Relaxed surfaces of TaW7 (P4/mmm)

Miller indices refer to the conventional cell with roughly a = 4.5 Å, c = 6.4 Å. A slab's termination, or an adsorbate's site, needn't be the most stable one. Unless it was free, the lattice is the bulk crystal's, which may come from another functional.

A (100) slab with Ta3W beyond the crystal's formula (5 Ta and 15 W atoms), relaxed in r2SCAN:
20
Lattice="4.4976 0 0 0 6.3739 0 0 0 23.8952" pbc="T T F"
Ta 0 0.035 7.422
Ta 2.249 4.735 7.413
W 2.249 1.62 7.545
W 0 3.15 7.549
W 0 1.599 9.702
W 2.249 3.183 9.719
W 0 4.772 9.68
W 2.249 6.369 9.692
Ta 0 0 11.948
W 2.249 1.608 11.95
W 0 3.187 11.948
W 2.249 4.766 11.945
W 2.249 0.005 14.203
W 0 1.602 14.215
W 2.249 3.19 14.177
W 0 4.775 14.194
W 0 3.223 16.346
W 2.249 4.754 16.35
Ta 2.249 1.639 16.482
Ta 0 6.339 16.473

A (100) slab with Ta8 beyond the crystal's formula (12 Ta and 28 W atoms), relaxed in r2SCAN:
40
Lattice="6.3739 0 0 0 8.9952 0 0 0 23.8952" pbc="T T F"
Ta 1.624 2.249 7.435
Ta 4.745 2.249 7.428
Ta 0.017 4.538 7.428
Ta 4.736 6.746 7.413
Ta 0.017 8.955 7.428
W 3.167 4.528 7.549
W 1.621 6.746 7.539
W 3.167 8.965 7.549
W 1.6 0.006 9.694
W 3.188 2.249 9.717
W 6.371 2.249 9.692
W 1.6 4.491 9.694
W 4.772 4.506 9.684
W 3.183 6.746 9.73
W 6.371 6.746 9.705
W 4.772 8.986 9.684
Ta 0 0 11.948
W 3.187 0 11.948
W 1.609 2.249 11.941
W 4.765 2.249 11.939
Ta 0 4.498 11.948
W 3.187 4.498 11.948
W 1.609 6.746 11.956
W 4.765 6.746 11.954
W 1.602 0.009 14.211
W 0.003 2.249 14.19
W 3.191 2.249 14.165
W 1.602 4.489 14.211
W 4.773 4.504 14.201
W 0.003 6.746 14.203
W 3.186 6.746 14.178
W 4.773 8.989 14.201
W 3.206 0.03 16.346
W 3.206 4.467 16.346
W 4.753 2.249 16.356
Ta 6.357 0.04 16.467
Ta 1.638 2.249 16.482
Ta 6.357 4.458 16.467
Ta 1.629 6.746 16.468
Ta 4.75 6.746 16.46

A (100) slab with Ta6W6 beyond the crystal's formula (7 Ta and 13 W atoms), relaxed in r2SCAN:
20
Lattice="4.4976 0 0 0 6.3739 0 0 0 23.8952" pbc="T T F"
Ta 0 0 7.428
Ta 2.249 1.625 7.433
Ta 2.249 4.749 7.433
W 0 3.187 7.545
W 2.249 0 9.706
W 0 1.602 9.687
W 2.249 3.187 9.728
W 0 4.772 9.687
Ta 0 0 11.948
W 2.249 1.609 11.948
W 0 3.187 11.948
W 2.249 4.765 11.948
W 2.249 0 14.19
W 0 1.602 14.208
W 2.249 3.187 14.167
W 0 4.772 14.208
W 0 3.187 16.35
Ta 0 0 16.467
Ta 2.249 1.625 16.462
Ta 2.249 4.749 16.462

A (100) slab with TaW3 beyond the crystal's formula (3 Ta and 17 W atoms), relaxed in r2SCAN:
20
Lattice="4.4976 0 0 0 6.3739 0 0 0 23.8952" pbc="T T F"
Ta 0 0 7.41
W 2.249 1.63 7.539
W 2.249 4.744 7.539
W 0 3.187 7.554
W 2.249 0 9.679
W 0 1.599 9.696
W 2.249 3.187 9.709
W 0 4.774 9.696
Ta 0 0 11.948
W 2.249 1.607 11.948
W 0 3.187 11.948
W 2.249 4.766 11.948
W 2.249 0 14.216
W 0 1.599 14.199
W 2.249 3.187 14.186
W 0 4.774 14.199
W 0 3.187 16.341
W 2.249 1.63 16.356
W 2.249 4.744 16.356
Ta 0 0 16.485

A (100) slab with Ta4 beyond the crystal's formula (6 Ta and 14 W atoms), relaxed in r2SCAN:
20
Lattice="4.4976 0 0 0 6.3739 0 0 0 23.8952" pbc="T T F"
Ta 2.249 0.032 7.431
Ta 0 4.719 7.371
W 0 1.635 7.507
W 2.249 3.148 7.536
W 2.249 1.609 9.713
W 0 3.184 9.715
W 2.249 4.76 9.691
Ta 0 6.372 9.691
W 2.249 0 11.948
W 2.249 3.187 11.948
W 0 4.768 11.945
W 0 1.606 11.951
Ta 0 0.002 14.204
W 2.249 1.614 14.204
W 0 3.19 14.18
W 2.249 4.765 14.182
W 2.249 3.226 16.359
W 0 4.739 16.388
Ta 0 1.655 16.524
Ta 2.249 6.342 16.464

A (100) slab with W8 beyond the crystal's formula (4 Ta and 36 W atoms), relaxed in r2SCAN:
40
Lattice="6.3739 0 0 0 8.9952 0 0 0 23.8952" pbc="T T F"
Ta 0 4.498 7.415
W 0 0 7.539
W 1.613 2.226 7.539
W 4.761 2.226 7.539
W 1.613 6.769 7.539
W 4.761 6.769 7.539
W 3.187 0 7.56
W 3.187 4.498 7.551
W 1.597 0 9.693
W 4.776 0 9.693
W 3.187 2.248 9.705
W 0 2.26 9.689
W 1.602 4.498 9.689
W 4.772 4.498 9.689
W 0 6.735 9.689
W 3.187 6.747 9.705
Ta 0 0 11.948
W 3.187 0 11.948
W 1.609 2.247 11.948
W 4.765 2.247 11.948
Ta 0 4.498 11.948
W 3.187 4.498 11.948
W 1.609 6.749 11.948
W 4.765 6.749 11.948
W 1.597 0 14.202
W 4.776 0 14.202
W 3.187 2.248 14.19
W 0 2.26 14.207
W 1.602 4.498 14.206
W 4.772 4.498 14.206
W 0 6.735 14.207
W 3.187 6.747 14.19
W 3.187 0 16.336
W 3.187 4.498 16.344
W 0 0 16.356
W 1.613 2.226 16.356
W 4.761 2.226 16.356
W 1.613 6.769 16.356
W 4.761 6.769 16.356
Ta 0 4.498 16.48

A (100) slab with Ta2W2 beyond the crystal's formula (4 Ta and 16 W atoms), relaxed in r2SCAN:
20
Lattice="4.4976 0 0 0 6.3739 0 0 0 23.8952" pbc="T T F"
Ta 2.249 0 7.416
W 0 1.646 7.499
W 2.249 3.187 7.54
W 0 4.728 7.499
Ta 0 0 9.679
W 2.249 1.61 9.708
W 0 3.187 9.705
W 2.249 4.764 9.708
W 2.249 0 11.948
W 0 1.604 11.948
W 2.249 3.187 11.948
W 0 4.77 11.948
Ta 0 0 14.216
W 2.249 1.61 14.188
W 0 3.187 14.19
W 2.249 4.764 14.188
W 0 1.646 16.396
W 2.249 3.187 16.356
W 0 4.728 16.396
Ta 2.249 0 16.479

A (100) slab with Ta8W4 beyond the crystal's formula (9 Ta and 11 W atoms), relaxed in r2SCAN:
20
Lattice="4.4976 0 0 0 6.3739 0 0 0 23.8952" pbc="T T F"
Ta 0 0 7.449
Ta 2.249 1.594 7.444
Ta 0 3.187 7.449
Ta 2.249 4.779 7.444
W 2.249 0 9.717
W 0 1.601 9.7
W 2.249 3.187 9.715
W 0 4.772 9.7
Ta 0 0 11.948
W 2.249 1.609 11.948
W 0 3.187 11.948
W 2.249 4.765 11.948
W 2.249 0 14.178
W 0 1.601 14.195
W 2.249 3.187 14.18
W 0 4.772 14.195
Ta 0 0 16.446
Ta 0 3.187 16.446
Ta 2.249 1.594 16.451
Ta 2.249 4.779 16.451

A (100) slab with Ta7W5 beyond the crystal's formula (8 Ta and 12 W atoms), relaxed in r2SCAN:
20
Lattice="4.4976 0 0 0 6.3739 0 0 0 23.8952" pbc="T T F"
Ta 2.249 0.028 7.448
Ta 2.249 3.148 7.433
Ta 0 4.758 7.377
W 0 1.606 7.508
W 2.249 1.608 9.726
W 0 3.184 9.699
W 2.249 4.762 9.703
Ta 0 6.373 9.702
W 2.249 0 11.948
W 0 1.608 11.95
W 2.249 3.187 11.948
W 0 4.766 11.945
Ta 0 0.001 14.194
W 2.249 1.612 14.192
W 0 3.19 14.197
W 2.249 4.765 14.169
W 0 4.768 16.387
Ta 2.249 6.346 16.447
Ta 0 1.616 16.518
Ta 2.249 3.225 16.462

A (100) slab with W12 beyond the crystal's formula (1 Ta and 19 W atoms), relaxed in r2SCAN:
20
Lattice="4.4976 0 0 0 6.3739 0 0 0 23.8952" pbc="T T F"
W 0 0 7.542
W 2.249 1.595 7.544
W 2.249 4.779 7.544
W 0 3.187 7.552
W 2.249 0 9.699
W 0 1.6 9.686
W 2.249 3.187 9.698
W 0 4.774 9.686
Ta 0 0 11.948
W 2.249 1.61 11.948
W 0 3.187 11.948
W 2.249 4.764 11.948
W 2.249 0 14.196
W 0 1.6 14.21
W 2.249 3.187 14.197
W 0 4.774 14.21
W 0 3.187 16.343
W 0 0 16.354
W 2.249 1.595 16.352
W 2.249 4.779 16.352

A (100) slab with W4 beyond the crystal's formula (2 Ta and 18 W atoms), relaxed in r2SCAN:
20
Lattice="4.4976 0 0 0 6.3739 0 0 0 23.8952" pbc="T T F"
W 2.249 0 7.541
W 0 1.61 7.501
W 2.249 3.187 7.536
W 0 4.764 7.501
Ta 0 0 9.699
W 2.249 1.61 9.695
W 0 3.187 9.695
W 2.249 4.764 9.695
W 2.249 0 11.948
W 0 1.608 11.948
W 2.249 3.187 11.948
W 0 4.766 11.948
Ta 0 0 14.196
W 2.249 1.61 14.2
W 0 3.187 14.201
W 2.249 4.764 14.2
W 2.249 0 16.354
W 0 1.61 16.394
W 2.249 3.187 16.359
W 0 4.764 16.394

A (100) slab with N added as an adsorbate (1 N, 4 Ta and 28 W atoms), relaxed in r2SCAN with the first 16 atoms held:
33
Lattice="4.4976 6.3739 0 -4.4976 6.3739 0 0 0 21.6464" pbc="T T F"
W 0 1.607 6.258
W -2.249 3.187 6.292
W 2.249 3.187 6.292
W 0 4.767 6.258
W -2.249 6.374 6.292
W 2.249 6.374 6.292
W 0 7.981 6.258
W 0 11.14 6.258
Ta 0 0 8.449
W 0 3.187 8.449
W -2.249 4.765 8.449
W 2.249 4.765 8.449
Ta 0 6.374 8.449
W -2.249 7.983 8.449
W 2.249 7.983 8.449
W 0 9.561 8.449
W 0.015 1.598 10.717
W 2.249 3.219 10.676
W -0.015 4.776 10.718
W -2.249 6.374 10.705
W 2.249 6.374 10.749
W -0.016 7.971 10.718
W 2.249 9.528 10.676
W 0.015 11.15 10.718
W 0 3.187 12.84
W 0 9.56 12.84
W -2.249 4.722 12.903
W 2.249 4.768 12.859
W -2.249 8.025 12.903
W 2.249 7.979 12.859
Ta -4.459 6.374 13.032
Ta -0.039 6.374 13.032
N -2.25 6.373 13.973

A (100) slab with N added as an adsorbate (1 N, 4 Ta and 28 W atoms), relaxed in r2SCAN with the first 16 atoms held:
33
Lattice="4.4976 6.3739 0 -4.4976 6.3739 0 0 0 21.6464" pbc="T T F"
Ta 0 0 6.182
Ta 0 6.374 6.182
W 0 3.187 6.305
W -2.249 4.746 6.296
W 2.249 4.746 6.296
W -2.249 8.002 6.296
W 2.249 8.002 6.296
W 0 9.561 6.305
W 0 1.609 8.449
W -2.249 3.187 8.449
W 2.249 3.187 8.449
W 0 4.765 8.449
W -2.249 6.374 8.449
W 2.249 6.374 8.449
W 0 7.983 8.449
W 0 11.139 8.449
Ta 0 0 10.687
W 0 3.217 10.686
W -2.261 4.763 10.722
W 2.261 4.763 10.722
Ta 0 6.374 10.71
W -2.261 7.984 10.723
W 2.261 7.984 10.723
W 0 9.53 10.685
W 0 1.623 12.921
W -2.249 3.187 12.867
W 2.249 3.187 12.867
W 0 4.791 12.876
W -2.252 6.373 12.922
W 2.252 6.373 12.922
W 0 7.956 12.876
W 0 11.123 12.92
N 0 0 14.001

A (100) slab with O added as an adsorbate (1 O, 4 Ta and 28 W atoms), relaxed in r2SCAN with the first 16 atoms held:
33
Lattice="4.4976 6.3739 0 -4.4976 6.3739 0 0 0 21.6464" pbc="T T F"
W 0 1.607 6.258
W -2.249 3.187 6.292
W 2.249 3.187 6.292
W 0 4.767 6.258
W -2.249 6.374 6.292
W 2.249 6.374 6.292
W 0 7.981 6.258
W 0 11.14 6.258
Ta 0 0 8.449
W 0 3.187 8.449
W -2.249 4.765 8.449
W 2.249 4.765 8.449
Ta 0 6.374 8.449
W -2.249 7.983 8.449
W 2.249 7.983 8.449
W 0 9.561 8.449
W 0.011 1.597 10.711
W 2.253 3.198 10.686
W -0.009 4.775 10.716
W -2.244 6.374 10.725
W 2.248 6.374 10.733
W -0.009 7.973 10.716
W 2.253 9.55 10.686
W 0.011 11.15 10.711
W 0 3.183 12.836
W 0 9.564 12.836
W -2.242 4.734 12.908
W 2.253 4.746 12.853
W -2.242 8.014 12.908
W 2.253 8.002 12.853
Ta -4.488 6.374 13.009
Ta 0.035 6.374 13.001
O -2.587 6.374 14.084

A (100) slab with O added as an adsorbate (1 O, 4 Ta and 28 W atoms), relaxed in r2SCAN with the first 16 atoms held:
33
Lattice="4.4976 6.3739 0 -4.4976 6.3739 0 0 0 21.6464" pbc="T T F"
W 0 1.607 6.258
W -2.249 3.187 6.292
W 2.249 3.187 6.292
W 0 4.767 6.258
W -2.249 6.374 6.292
W 2.249 6.374 6.292
W 0 7.981 6.258
W 0 11.14 6.258
Ta 0 0 8.449
W 0 3.187 8.449
W -2.249 4.765 8.449
W 2.249 4.765 8.449
Ta 0 6.374 8.449
W -2.249 7.983 8.449
W 2.249 7.983 8.449
W 0 9.561 8.449
W 0.002 1.601 10.715
W -2.239 3.188 10.705
W 2.247 3.192 10.702
W 0.012 4.776 10.694
W -2.244 6.365 10.725
W 2.25 6.374 10.729
W 0.002 7.975 10.697
W 0.007 11.147 10.696
W 2.234 4.73 12.845
W -2.246 4.753 12.845
W -2.161 7.993 12.832
W 0.032 9.57 12.845
W 0.016 3.17 12.909
W 2.208 8.004 12.877
Ta 0 0.018 13.024
Ta 0.024 6.362 12.977
O -0.642 1.632 14.114

A (112) slab with N added as an adsorbate (1 N, 4 Ta and 28 W atoms), relaxed in r2SCAN with the first 16 atoms held:
33
Lattice="6.3605 0 0 0 9.0046 0 0 0 21.6753" pbc="T T F"
Ta 0 4.524 6.179
W 0 0.008 6.296
W 3.18 0.017 6.32
W 1.595 2.244 6.276
W 4.766 2.244 6.276
W 3.18 4.515 6.306
W 1.613 6.789 6.296
W 4.748 6.789 6.296
W 0 2.282 8.437
W 0 6.755 8.447
W 1.586 0.003 8.457
W 4.775 0.003 8.457
Ta 3.18 2.269 8.471
W 1.586 4.53 8.458
W 4.775 4.53 8.458
W 3.18 6.767 8.466
Ta 0 0.016 10.654
W 3.18 0.002 10.725
W 1.595 2.275 10.736
W 4.766 2.275 10.736
W 0 4.518 10.711
W 3.18 4.535 10.74
W 1.595 6.757 10.731
W 4.765 6.757 10.731
W 1.578 0.028 12.926
W 4.783 0.028 12.926
W 0 2.273 12.866
W 3.181 2.315 12.923
W 1.589 4.486 12.892
W 4.772 4.486 12.892
W 0 6.769 12.851
Ta 3.181 6.752 13.066
N 3.181 8.881 14.031

A (112) slab with N added as an adsorbate (1 N, 4 Ta and 28 W atoms), relaxed in r2SCAN with the first 16 atoms held:
33
Lattice="6.3605 0 0 0 9.0046 0 0 0 21.6753" pbc="T T F"
Ta 0 4.524 6.179
W 0 0.008 6.296
W 3.18 0.017 6.32
W 1.595 2.244 6.276
W 4.766 2.244 6.276
W 3.18 4.515 6.306
W 1.613 6.789 6.296
W 4.748 6.789 6.296
W 0 2.282 8.437
W 0 6.755 8.447
W 1.586 0.003 8.457
W 4.775 0.003 8.457
Ta 3.18 2.269 8.471
W 1.586 4.53 8.458
W 4.775 4.53 8.458
W 3.18 6.767 8.466
Ta 0.001 0.014 10.718
W 3.181 0.012 10.747
W 1.593 2.279 10.713
W 4.768 2.289 10.711
W 3.185 4.533 10.731
W 6.355 4.531 10.721
W 4.759 6.749 10.68
W 1.59 6.757 10.72
W 4.762 0.059 12.853
W 0.001 2.285 12.867
W 3.175 2.308 12.89
W 1.583 4.423 12.874
W 4.801 4.485 12.901
W 6.359 6.799 12.934
W 1.605 0.122 12.976
Ta 3.17 6.773 13.016
N 1.511 7.372 14.032

A (112) slab with O added as an adsorbate (1 O, 4 Ta and 28 W atoms), relaxed in r2SCAN with the first 16 atoms held:
33
Lattice="6.3605 0 0 0 9.0046 0 0 0 21.6753" pbc="T T F"
Ta 0 4.524 6.179
W 0 0.008 6.296
W 3.18 0.017 6.32
W 1.595 2.244 6.276
W 4.766 2.244 6.276
W 3.18 4.515 6.306
W 1.613 6.789 6.296
W 4.748 6.789 6.296
W 0 2.282 8.437
W 0 6.755 8.447
W 1.586 0.003 8.457
W 4.775 0.003 8.457
Ta 3.18 2.269 8.471
W 1.586 4.53 8.458
W 4.775 4.53 8.458
W 3.18 6.767 8.466
Ta -0.001 0.011 10.714
W 3.18 0.003 10.743
W 1.591 2.281 10.705
W 4.768 2.283 10.713
W 3.188 4.536 10.731
W 6.354 4.526 10.717
W 4.764 6.746 10.704
W 1.592 6.757 10.734
W 1.598 0.103 12.935
W 4.758 0.053 12.863
W 3.176 2.276 12.875
W 6.359 2.256 12.861
W 1.581 4.412 12.857
W 4.803 4.509 12.894
W 6.351 6.76 12.925
Ta 3.162 6.763 13.035
O 1.534 7.438 14.112

A (112) slab with O added as an adsorbate (1 O, 4 Ta and 28 W atoms), relaxed in r2SCAN with the first 16 atoms held:
33
Lattice="6.3605 0 0 0 9.0046 0 0 0 21.6753" pbc="T T F"
Ta 0 4.524 6.179
W 0 0.008 6.296
W 3.18 0.017 6.32
W 1.595 2.244 6.276
W 4.766 2.244 6.276
W 3.18 4.515 6.306
W 1.613 6.789 6.296
W 4.748 6.789 6.296
W 0 2.282 8.437
W 0 6.755 8.447
W 1.586 0.003 8.457
W 4.775 0.003 8.457
Ta 3.18 2.269 8.471
W 1.586 4.53 8.458
W 4.775 4.53 8.458
W 3.18 6.767 8.466
Ta 0 0.013 10.702
W 3.18 0.001 10.732
W 1.597 2.288 10.729
W 4.763 2.288 10.729
W 0 4.532 10.681
W 3.18 4.542 10.734
W 1.594 6.754 10.731
W 4.766 6.755 10.731
W 0 2.282 12.829
W 1.593 0.046 12.898
W 4.767 0.046 12.898
W 3.18 2.25 12.902
W 1.558 4.514 12.927
W 4.803 4.514 12.927
W 0 6.757 12.879
Ta 3.18 6.834 13.014
O 3.18 4.044 14.075

A (100) slab (2 Ta and 14 W atoms), relaxed in RPBE with the first 8 atoms held:
16
Lattice="4.538 0 0 0 6.432 0 0 0 21.707" pbc="T T F"
Ta 0 0 6.184
W 2.269 1.644 6.299
W 0 3.216 6.307
W 2.269 4.788 6.299
W 2.269 0 8.469
W 0 1.623 8.469
W 2.269 3.216 8.469
W 0 4.809 8.469
Ta 0 0 10.743
W 2.269 1.625 10.752
W 0 3.216 10.754
W 2.269 4.807 10.752
W 2.269 0 12.923
W 2.269 3.216 12.927
W 0 1.621 12.956
W 0 4.811 12.956

A (100) slab with H added as an adsorbate (1 H, 4 Ta and 28 W atoms), relaxed in RPBE with the first 16 atoms held:
33
Lattice="4.538 6.432 0 -4.538 6.432 0 0 0 21.707" pbc="T T F"
W 0 1.622 6.261
W -2.269 3.216 6.293
W 2.269 3.216 6.293
W 0 4.81 6.261
W -2.269 6.432 6.294
W 2.269 6.432 6.294
W 0 8.054 6.261
W 0 11.242 6.261
Ta 0 0 8.469
W 0 3.216 8.469
W -2.269 4.809 8.469
W 2.269 4.809 8.469
Ta 0 6.432 8.469
W -2.269 8.055 8.469
W 2.269 8.055 8.469
W 0 9.648 8.469
W -2.268 3.215 10.741
W 0.006 4.817 10.744
W 0 8.045 10.745
W -2.267 9.649 10.74
W 0.003 11.251 10.744
W 0 1.612 10.75
W -2.266 6.43 10.769
W 2.268 6.435 10.77
W 0.022 3.217 12.924
W -2.269 4.793 12.916
W 2.264 4.776 12.921
W -2.242 8.074 12.913
W 2.26 8.08 12.932
W 0.016 9.656 12.902
Ta 0.015 6.425 13.044
Ta 0.001 12.856 13.058
H -0.732 1.704 14.071

A (100) slab with H added as an adsorbate (1 H, 4 Ta and 28 W atoms), relaxed in RPBE with the first 16 atoms held:
33
Lattice="4.538 6.432 0 -4.538 6.432 0 0 0 21.707" pbc="T T F"
W 0 1.622 6.261
W -2.269 3.216 6.293
W 2.269 3.216 6.293
W 0 4.81 6.261
W -2.269 6.432 6.294
W 2.269 6.432 6.294
W 0 8.054 6.261
W 0 11.242 6.261
Ta 0 0 8.469
W 0 3.216 8.469
W -2.269 4.809 8.469
W 2.269 4.809 8.469
Ta 0 6.432 8.469
W -2.269 8.055 8.469
W 2.269 8.055 8.469
W 0 9.648 8.469
W 0.002 1.611 10.747
W -2.267 3.216 10.736
W 0 4.818 10.748
W 0 8.046 10.748
W -2.267 9.648 10.736
W 0.002 11.253 10.747
W -2.267 6.432 10.768
W 2.266 6.432 10.768
W -0.004 3.217 12.906
W -2.261 4.792 12.945
W 2.273 4.762 12.916
W -2.261 8.072 12.945
W 2.273 8.102 12.916
W -0.004 9.648 12.906
Ta 0.039 6.432 13.039
Ta 4.514 6.432 13.035
H -2.748 6.432 14.017

A (100) slab with H added as an adsorbate (1 H, 4 Ta and 28 W atoms), relaxed in RPBE with the first 16 atoms held:
33
Lattice="4.538 6.432 0 -4.538 6.432 0 0 0 21.707" pbc="T T F"
Ta 0 0 6.184
Ta 0 6.432 6.184
W 0 3.216 6.307
W -2.269 4.788 6.299
W 2.269 4.788 6.299
W -2.269 8.076 6.299
W 2.269 8.076 6.299
W 0 9.648 6.307
W 0 1.623 8.469
W -2.269 3.216 8.469
W 2.269 3.216 8.469
W 0 4.809 8.469
W -2.269 6.432 8.469
W 2.269 6.432 8.469
W 0 8.055 8.469
W 0 11.241 8.469
Ta 0.001 0 10.747
W 0.005 3.216 10.75
Ta 0 6.432 10.74
W 0.005 9.648 10.75
W -2.267 4.805 10.752
W 2.269 4.809 10.755
W -2.267 8.059 10.752
W 2.269 8.055 10.755
W 2.264 3.212 12.931
W -2.241 6.432 12.919
W 2.248 6.432 12.942
W 2.264 9.653 12.931
W 0.011 1.631 12.975
W 0.013 4.808 12.953
W 0.013 8.056 12.953
W 0.011 11.233 12.975
H 3.861 6.432 14.012

A (112) slab (4 Ta and 28 W atoms), relaxed in RPBE:
32
Lattice="6.4177 0 0 0 9.0862 0 0 0 21.7359" pbc="T T F"
Ta 0 4.565 7.431
W 0 0.008 7.548
W 1.609 2.265 7.529
W 4.809 2.265 7.529
W 1.628 6.851 7.55
W 4.79 6.851 7.55
W 3.209 0.018 7.571
W 3.209 4.556 7.558
W 1.6 0.004 9.728
W 4.818 0.004 9.728
W 0 2.304 9.707
Ta 3.209 2.29 9.74
W 1.6 4.572 9.728
W 4.818 4.572 9.728
W 0 6.816 9.718
W 3.209 6.829 9.736
Ta 0 0.017 11.996
W 3.209 0.003 12.029
W 1.609 2.303 12.008
W 4.809 2.303 12.008
W 0 4.564 12
W 3.209 4.577 12.018
W 1.609 6.821 12.008
W 4.808 6.821 12.008
W 1.6 0.042 14.207
W 4.818 0.042 14.207
W 0 2.289 14.165
W 3.209 2.299 14.188
W 1.581 4.542 14.186
W 4.837 4.542 14.186
W 0 6.837 14.178
Ta 3.209 6.828 14.305

A (112) slab with H added as an adsorbate (1 H, 4 Ta and 28 W atoms), relaxed in RPBE with the first 16 atoms held:
33
Lattice="6.4177 0 0 0 9.0862 0 0 0 21.7359" pbc="T T F"
Ta 0 4.565 6.181
W 0 0.008 6.298
W 3.209 0.018 6.321
W 1.609 2.265 6.279
W 4.809 2.265 6.279
W 3.209 4.556 6.308
W 1.628 6.851 6.3
W 4.79 6.851 6.3
W 1.6 0.004 8.478
W 4.818 0.004 8.478
W 0 2.304 8.457
Ta 3.209 2.29 8.49
W 1.6 4.572 8.478
W 4.818 4.572 8.478
W 0 6.816 8.468
W 3.209 6.829 8.486
Ta 0.003 0.014 10.752
W 3.207 0.004 10.783
W 1.609 2.304 10.757
W 4.81 2.301 10.758
W 0 4.564 10.753
W 3.21 4.575 10.772
W 1.609 6.82 10.764
W 4.809 6.814 10.757
W 3.208 2.29 12.936
W 6.415 2.279 12.917
W 1.587 4.512 12.94
W 4.838 4.543 12.944
W 6.393 6.812 12.948
W 1.604 0.055 12.975
W 4.811 0.058 12.959
Ta 3.226 6.82 13.069
H 1.499 7.565 14.062

A (112) slab with H added as an adsorbate (1 H, 4 Ta and 28 W atoms), relaxed in RPBE with the first 16 atoms held:
33
Lattice="6.4177 0 0 0 9.0862 0 0 0 21.7359" pbc="T T F"
Ta 0 4.565 6.181
W 0 0.008 6.298
W 3.209 0.018 6.321
W 1.609 2.265 6.279
W 4.809 2.265 6.279
W 3.209 4.556 6.308
W 1.628 6.851 6.3
W 4.79 6.851 6.3
W 1.6 0.004 8.478
W 4.818 0.004 8.478
W 0 2.304 8.457
Ta 3.209 2.29 8.49
W 1.6 4.572 8.478
W 4.818 4.572 8.478
W 0 6.816 8.468
W 3.209 6.829 8.486
W 0 4.564 10.748
Ta 0 0.017 10.752
W 3.209 0.006 10.779
W 1.61 2.303 10.761
W 4.808 2.303 10.761
W 3.209 4.579 10.767
W 1.607 6.819 10.761
W 4.81 6.819 10.761
W 0 2.32 12.913
W 3.209 2.302 12.936
W 1.585 4.547 12.944
W 4.832 4.547 12.944
W 0 6.811 12.936
W 1.625 0.057 12.978
W 4.793 0.057 12.978
Ta 3.209 6.809 13.055
H 0 8.424 13.997

A (112) slab with H added as an adsorbate (1 H, 4 Ta and 28 W atoms), relaxed in RPBE with the first 16 atoms held:
33
Lattice="6.4177 0 0 0 9.0862 0 0 0 21.7359" pbc="T T F"
Ta 0 4.565 6.181
W 0 0.008 6.298
W 3.209 0.018 6.321
W 1.609 2.265 6.279
W 4.809 2.265 6.279
W 3.209 4.556 6.308
W 1.628 6.851 6.3
W 4.79 6.851 6.3
W 1.6 0.004 8.478
W 4.818 0.004 8.478
W 0 2.304 8.457
Ta 3.209 2.29 8.49
W 1.6 4.572 8.478
W 4.818 4.572 8.478
W 0 6.816 8.468
W 3.209 6.829 8.486
Ta 0.001 0.012 10.749
W 1.609 2.299 10.763
W 4.81 2.293 10.759
W 0.002 4.567 10.754
W 3.206 4.58 10.771
W 1.61 6.824 10.759
W 4.807 6.821 10.759
W 3.209 9.085 10.782
W 3.227 2.28 12.947
W 6.397 2.267 12.933
W 1.579 4.56 12.942
W 4.835 4.555 12.933
W 0 6.83 12.93
W 1.601 0.006 12.965
W 4.815 0.04 12.967
Ta 3.212 6.818 13.066
H 1.603 2.949 14.003

A (100) slab with CO added as an adsorbate (1 C, 1 O, 4 Ta and 28 W atoms), relaxed in r2SCAN with the first 16 atoms held:
34
Lattice="4.4976 6.3739 0 -4.4976 6.3739 0 0 0 21.6464" pbc="T T F"
W 0 1.607 6.258
W -2.249 3.187 6.292
W 2.249 3.187 6.292
W 0 4.767 6.258
W -2.249 6.374 6.292
W 2.249 6.374 6.292
W 0 7.981 6.258
W 0 11.14 6.258
Ta 0 0 8.449
W 0 3.187 8.449
W -2.249 4.765 8.449
W 2.249 4.765 8.449
Ta 0 6.374 8.449
W -2.249 7.983 8.449
W 2.249 7.983 8.449
W 0 9.561 8.449
W 0.02 1.595 10.714
W 2.24 3.209 10.684
W -0.014 4.776 10.714
W -2.246 6.383 10.714
W 2.245 6.37 10.747
W -0.015 7.97 10.72
W 2.253 9.526 10.657
W 0.015 11.147 10.719
W 0.023 3.195 12.842
W 2.268 8.03 12.842
W 0.01 9.584 12.825
W -2.242 4.715 12.896
W 2.241 4.773 12.857
W -2.266 8.049 12.919
Ta -4.451 6.39 13.03
Ta -0.023 6.405 13.088
C -2.129 6.237 14.168
O -1.345 7.145 14.74

A (100) slab with CO added as an adsorbate (1 C, 1 O, 4 Ta and 28 W atoms), relaxed in r2SCAN with the first 16 atoms held:
34
Lattice="4.4976 6.3739 0 -4.4976 6.3739 0 0 0 21.6464" pbc="T T F"
W 0 1.607 6.258
W -2.249 3.187 6.292
W 2.249 3.187 6.292
W 0 4.767 6.258
W -2.249 6.374 6.292
W 2.249 6.374 6.292
W 0 7.981 6.258
W 0 11.14 6.258
Ta 0 0 8.449
W 0 3.187 8.449
W -2.249 4.765 8.449
W 2.249 4.765 8.449
Ta 0 6.374 8.449
W -2.249 7.983 8.449
W 2.249 7.983 8.449
W 0 9.561 8.449
W 0.023 1.595 10.719
W 2.25 3.211 10.679
W -0.016 4.773 10.718
W -2.249 6.379 10.722
W 2.249 6.377 10.733
W -0.022 7.969 10.718
W 2.249 9.533 10.662
W 0.016 11.147 10.718
W 0.003 3.181 12.836
W 2.248 8.037 12.846
W -0.005 9.554 12.837
W -2.249 4.781 12.937
W 2.251 4.752 12.851
Ta 0.017 6.364 13
Ta 4.48 6.366 13.003
W -2.248 8.031 12.969
C -2.264 6.213 14.287
O -2.3 7.265 15.003

A (112) slab with CO added as an adsorbate (1 C, 1 O, 4 Ta and 28 W atoms), relaxed in r2SCAN with the first 16 atoms held:
34
Lattice="6.3605 0 0 0 9.0046 0 0 0 21.6753" pbc="T T F"
Ta 0 4.524 6.179
W 0 0.008 6.296
W 3.18 0.017 6.32
W 1.595 2.244 6.276
W 4.766 2.244 6.276
W 3.18 4.515 6.306
W 1.613 6.789 6.296
W 4.748 6.789 6.296
W 0 2.282 8.437
W 0 6.755 8.447
W 1.586 0.003 8.457
W 4.775 0.003 8.457
Ta 3.18 2.269 8.471
W 1.586 4.53 8.458
W 4.775 4.53 8.458
W 3.18 6.767 8.466
W 3.182 0.003 10.73
Ta 6.343 0.021 10.657
W 1.592 2.277 10.728
W 4.761 2.277 10.724
W 0.005 4.518 10.703
W 3.186 4.537 10.738
W 1.596 6.764 10.738
W 4.766 6.751 10.736
W 0.029 6.737 12.845
W 1.582 0.028 12.929
W 4.795 0.051 12.921
W 3.178 2.306 12.907
W 6.354 2.268 12.864
W 1.6 4.494 12.887
W 4.811 4.464 12.891
Ta 3.229 6.738 13.099
C 2.992 8.771 14.258
O 3.96 8.109 14.813
